Relaxed point defects in Ga2SnO4 (Ama2)

Each is one defect in a periodic cell, named by the atoms that it adds and removes. Nearby atoms may have rearranged, and its site needn't be the most stable one. Unless it was free, the lattice is the bulk crystal's, which may come from another functional.

One interstitial Br atom (BrGa16O32Sn8, charge -1), loosely relaxed in r2SCAN:
57
Lattice="8.4559 0 -5.1618 -8.4559 0 -5.1618 0 9.5676 -5.1618" pbc="T T T"
O -0.05 9.534 -14.724
Sn -2.117 9.19 -13.077
Ga 0.434 6.375 -12.842
O -0.455 4.902 -12.177
O -0.55 7.807 -12.163
O -3.644 7.81 -12.092
O 2.113 6.614 -11.975
Sn -2.111 4.415 -10.52
Ga 0.394 1.581 -10.294
Sn 2.117 5.335 -10.294
Ga -3.822 7.885 -10.258
Ga -0.522 7.934 -10.344
Ga 4.747 7.944 -10.342
O -0.562 2.989 -9.576
O -4.175 9.542 -9.56
O 2.114 1.71 -9.543
O -3.653 2.985 -9.548
O -4.878 6.543 -9.524
O 0.57 6.66 -9.549
O 3.65 6.675 -9.548
O -2.148 7.694 -9.448
O 6.372 7.691 -9.448
Br -6.346 3.892 -7.959
Sn -2.104 9.189 -7.912
Sn 2.118 0.454 -7.826
Ga -0.461 3.146 -7.746
Ga -3.772 3.173 -7.713
Ga 4.686 3.155 -7.746
Ga -4.662 6.383 -7.681
Ga 0.387 6.454 -7.728
Ga 3.837 6.464 -7.728
O -0.144 4.831 -7.092
O 4.376 4.842 -7.093
O -4.684 1.674 -6.973
O 0.601 1.828 -6.975
O 3.621 1.84 -6.975
O -3.775 4.91 -7.017
O 2.112 6.616 -7.012
O -3.681 7.815 -6.999
O -2.092 2.903 -6.875
O 6.316 2.905 -6.874
O -0.588 7.8 -6.93
Sn -2.113 4.408 -5.36
Sn 2.118 5.168 -5.415
Ga 0.372 1.595 -5.15
Ga -4.623 1.587 -5.134
Ga 3.853 1.605 -5.15
Ga -0.408 7.876 -5.095
O -0.272 0.026 -4.465
O 4.51 0.04 -4.468
O 2.113 1.418 -4.473
O -3.672 2.998 -4.415
O -0.585 2.969 -4.385
O 0.646 6.532 -4.361
Sn 2.115 0.419 -2.633
Ga -0.459 3.164 -2.551
O 0.455 1.67 -1.809

One interstitial Br atom (BrGa16O32Sn8, charge +1), loosely relaxed in r2SCAN:
57
Lattice="8.4559 0 -5.1618 -8.4559 0 -5.1618 0 9.5676 -5.1618" pbc="T T T"
Ga 0.565 6.359 -12.864
Sn -2.108 9.071 -12.77
O 0.227 4.684 -12.17
O -0.543 7.644 -12.07
O -3.687 7.66 -12.068
O 2.259 6.391 -12.023
Sn -2.118 4.369 -10.525
Ga 0.525 1.686 -10.439
Sn 2.007 5.182 -10.316
Ga -3.815 7.894 -10.232
Ga -0.418 7.879 -10.235
Ga 4.583 8.059 -10.207
O -3.668 3.007 -9.669
O -0.578 2.992 -9.67
O -4.439 9.516 -9.675
O 0.208 9.502 -9.676
O 0.31 0.061 -9.61
O 6.341 8.344 -9.556
O 2.148 1.919 -9.528
O 3.509 6.715 -9.496
O 0.45 6.441 -9.425
O -4.682 6.453 -9.423
O -2.116 7.884 -9.439
Br 6.349 5.597 -8.968
Sn 2.125 0.336 -8.055
Ga -3.792 3.019 -7.86
Ga -0.448 3.011 -7.861
Ga 4.648 3.168 -7.813
Ga 3.666 6.372 -7.699
Sn -2.109 9.134 -7.72
Ga -4.479 6.321 -7.577
Ga 0.251 6.31 -7.578
O -4.904 1.829 -7.052
O 0.657 1.813 -7.054
O 3.696 1.757 -7.101
O -2.122 2.563 -7.076
O 6.339 3.066 -7.01
O -3.693 4.704 -6.977
O -0.537 4.696 -6.978
O 4.017 4.7 -7
O 1.968 6.388 -6.865
O -3.591 7.762 -6.857
O -0.638 7.753 -6.858
Sn -2.117 3.958 -5.619
Ga 3.688 1.698 -5.278
Ga -4.704 1.609 -5.243
Ga 0.462 1.598 -5.243
Sn 2.231 5.181 -5.157
Ga -0.357 8.047 -5.047
O -3.584 2.931 -4.515
O -0.661 2.917 -4.514
O 3.918 0.075 -4.449
O 2.064 1.919 -4.367
O 0.719 6.703 -4.337
Sn 2.1 0.338 -2.894
Ga -0.425 3.159 -2.652
O 0.515 1.739 -1.939

One interstitial Br atom (BrGa16O32Sn8, atomic moments summing to 0.8 μB), loosely relaxed in r2SCAN:
57
Lattice="8.4559 0 -5.1618 -8.4559 0 -5.1618 0 9.5676 -5.1618" pbc="T T T"
O 0.304 9.551 -14.793
Ga 0.486 6.336 -12.89
Sn -2.11 9.079 -12.905
O 0.327 4.643 -12.133
O 2.193 6.491 -12.07
O -3.719 7.746 -12.12
O -0.51 7.739 -12.118
Ga 0.516 1.631 -10.399
Sn -2.117 4.278 -10.427
Sn 2.013 5.174 -10.43
Ga -3.83 7.948 -10.287
Ga -0.4 7.938 -10.285
Ga 4.58 7.995 -10.284
O -3.64 2.921 -9.624
O -0.599 2.91 -9.623
O 6.339 8.216 -9.646
O 0.176 9.544 -9.642
O -4.405 9.553 -9.643
O 3.924 9.563 -9.633
O 2.132 1.903 -9.49
O -4.745 6.519 -9.527
O 0.512 6.508 -9.524
O 3.582 6.623 -9.547
O -2.116 7.901 -9.524
Br 6.339 5.606 -8.444
Sn 2.129 0.337 -8.005
Ga -3.798 3.03 -7.806
Ga -0.438 3.024 -7.807
Ga 4.659 3.157 -7.752
Sn -2.112 9.111 -7.773
Ga -4.578 6.348 -7.683
Ga 0.347 6.342 -7.68
Ga 3.739 6.346 -7.731
O 3.686 1.734 -7.063
O -3.912 4.73 -7.085
O -0.315 4.722 -7.083
O -4.881 1.795 -7.003
O 0.64 1.784 -7.003
O -2.119 2.686 -7
O 3.904 4.654 -6.969
O 6.339 2.968 -6.913
O 2.032 6.492 -6.908
O -0.611 7.744 -6.942
O -3.623 7.751 -6.945
Sn -2.114 4.172 -5.547
Sn 2.219 5.173 -5.269
Ga 3.702 1.64 -5.24
Ga -4.686 1.657 -5.181
Ga 0.449 1.65 -5.181
Ga -0.356 7.983 -5.118
O -3.593 2.982 -4.443
O -0.646 2.973 -4.441
O 0.636 6.606 -4.384
O 2.086 1.903 -4.329
Sn 2.1 0.336 -2.844
Ga -0.435 3.149 -2.588
O 0.53 1.721 -1.9
